Relaxed surfaces of GeCuNi6 (Fm-3m)

Miller indices refer to the conventional cell with roughly a = 7.0 Å. A slab's termination, or an adsorbate's site, needn't be the most stable one. Unless it was free, the lattice is the bulk crystal's, which may come from another functional.

A (111) slab (3 Cu, 3 Ge and 18 Ni atoms, net moment 8.6 μB), relaxed in r2SCAN with the first 8 atoms held:
24
Lattice="4.9762 0 0 -2.4881 4.3095 0 0 0 24.2975" pbc="T T F"
Ni 1.244 0.718 11.133
Ni 3.732 0.718 11.133
Ge 0 2.873 11.133
Ni 2.488 2.873 11.133
Cu 0 0 13.165
Ni 2.488 0 13.165
Ni -1.244 2.155 13.165
Ni 1.244 2.155 13.165
Ge 0 0 7.021
Ni -1.242 2.156 7.115
Ni 1.242 2.156 7.115
Ni 0 4.307 7.115
Ni 0 1.433 9.1
Cu 2.488 1.436 9.12
Ni -1.247 3.593 9.1
Ni 1.247 3.593 9.1
Ni 0 1.446 15.204
Ge 2.488 1.436 15.164
Ni -1.236 3.586 15.204
Ni 1.236 3.586 15.204
Ni 1.243 0.718 17.178
Ni 3.733 0.718 17.178
Ni 2.488 2.874 17.178
Cu 0 2.873 17.28

A (100) slab (3 Cu, 3 Ge and 18 Ni atoms, net moment 8.1 μB), relaxed in r2SCAN with the first 8 atoms held:
24
Lattice="4.9762 0 0 0 4.9762 0 0 0 22.9367" pbc="T T F"
Ni 1.244 1.244 10.589
Ni 3.732 1.244 10.589
Ni 1.244 3.732 10.589
Ni 3.732 3.732 10.589
Cu 0 0 12.348
Ni 2.488 0 12.348
Ni 0 2.488 12.348
Ge 2.488 2.488 12.348
Ni 1.238 1.238 7.119
Ni 3.739 1.238 7.119
Ni 1.238 3.739 7.119
Ni 3.739 3.739 7.119
Ni 2.488 0 8.807
Ni 0 2.488 8.807
Cu 2.488 2.488 8.813
Ge 0 0 8.867
Ni 1.248 1.248 14.106
Ni 3.728 1.248 14.106
Ni 1.248 3.728 14.106
Ni 3.728 3.728 14.106
Ni 2.488 0 15.8
Ni 0 2.488 15.8
Ge 0 0 15.851
Cu 2.488 2.488 15.864

A (331) slab (7 Cu, 7 Ge and 42 Ni atoms, net moment 19.5 μB), relaxed in r2SCAN with the first 20 atoms held:
56
Lattice="4.9762 0 0 2.4881 10.8453 0 0 0 25.4414" pbc="T T F"
Ni 2.488 4.566 11.106
Cu 4.976 4.566 11.106
Ni 3.732 9.989 11.106
Ni 6.22 9.989 11.106
Ni 2.488 1.142 11.913
Ge 4.976 1.142 11.913
Ni 3.732 6.564 11.913
Ni 6.22 6.564 11.913
Ni 1.244 3.139 12.721
Ni 3.732 3.139 12.721
Cu 2.488 8.562 12.721
Ni 4.976 8.562 12.721
Ge 2.488 5.137 13.528
Ni 4.976 5.137 13.528
Ni 3.732 10.56 13.528
Ni 6.22 10.56 13.528
Cu 2.488 1.712 14.335
Ni 4.976 1.712 14.335
Ni 3.732 7.135 14.335
Ni 6.22 7.135 14.335
Ni 2.488 0.027 7.155
Ge 4.976 0.065 7.161
Ni 1.249 1.998 7.943
Ni 3.727 1.998 7.943
Cu 2.488 7.426 7.907
Ni 4.976 7.445 7.998
Ge 2.488 4.005 8.632
Ni 4.976 3.969 8.694
Ni 3.728 9.419 8.652
Ni 6.224 9.419 8.652
Ni 3.725 5.954 9.444
Ni 6.227 5.954 9.444
Cu 2.488 0.559 9.525
Ni 4.976 0.574 9.534
Ni 1.247 2.58 10.302
Ni 3.729 2.58 10.302
Ni 2.488 7.989 10.288
Ge 4.976 7.984 10.334
Ni 1.24 3.719 15.134
Ni 3.736 3.719 15.134
Ge 4.976 9.127 15.103
Ni 2.488 9.132 15.157
Ni 1.236 0.281 15.933
Ni 3.74 0.281 15.933
Ni 2.488 5.742 15.965
Cu 4.976 5.758 15.999
Ni 3.73 7.715 16.722
Ni 6.223 7.715 16.722
Ni 2.488 2.304 16.797
Ge 4.976 2.31 16.813
Ni 1.252 4.278 17.432
Ni 3.724 4.278 17.432
Ni 4.976 9.684 17.487
Cu 2.488 9.628 17.602
Ni 1.241 0.78 18.215
Ni 3.735 0.78 18.215

A (110) slab (5 Cu, 5 Ge and 30 Ni atoms, net moment 13.8 μB), relaxed in r2SCAN:
40
Lattice="4.9762 0 0 0 7.0374 0 0 0 26.5804" pbc="T T F"
Ni 1.259 1.787 7.275
Ni 3.717 1.787 7.275
Ni 0 0.011 8.341
Ni 0 3.543 8.335
Ge 2.488 3.622 8.292
Cu 2.488 6.967 8.263
Ni 1.244 5.279 9.528
Ni 3.732 5.279 9.528
Ni 1.251 1.747 9.581
Ni 3.725 1.747 9.581
Cu 0 3.52 10.804
Ni 2.488 3.513 10.793
Ge 0 7.004 10.826
Ni 2.488 7.035 10.793
Ni 1.24 1.751 12.044
Ni 3.736 1.751 12.044
Ni 1.249 5.267 12.047
Ni 3.727 5.267 12.047
Ni 0 3.513 13.29
Ge 2.488 3.494 13.29
Ni 0 7.035 13.29
Cu 2.488 7.032 13.29
Ni 1.24 1.751 14.536
Ni 3.736 1.751 14.536
Ni 1.249 5.267 14.533
Ni 3.727 5.267 14.533
Cu 0 3.52 15.776
Ni 2.488 3.513 15.787
Ge 0 7.004 15.754
Ni 2.488 7.035 15.788
Ni 1.251 1.747 16.999
Ni 3.725 1.747 16.999
Ni 1.244 5.279 17.053
Ni 3.732 5.279 17.053
Ni 0 0.011 18.239
Ni 0 3.543 18.245
Ge 2.488 3.622 18.288
Cu 2.488 6.967 18.317
Ni 1.259 1.787 19.305
Ni 3.717 1.787 19.305
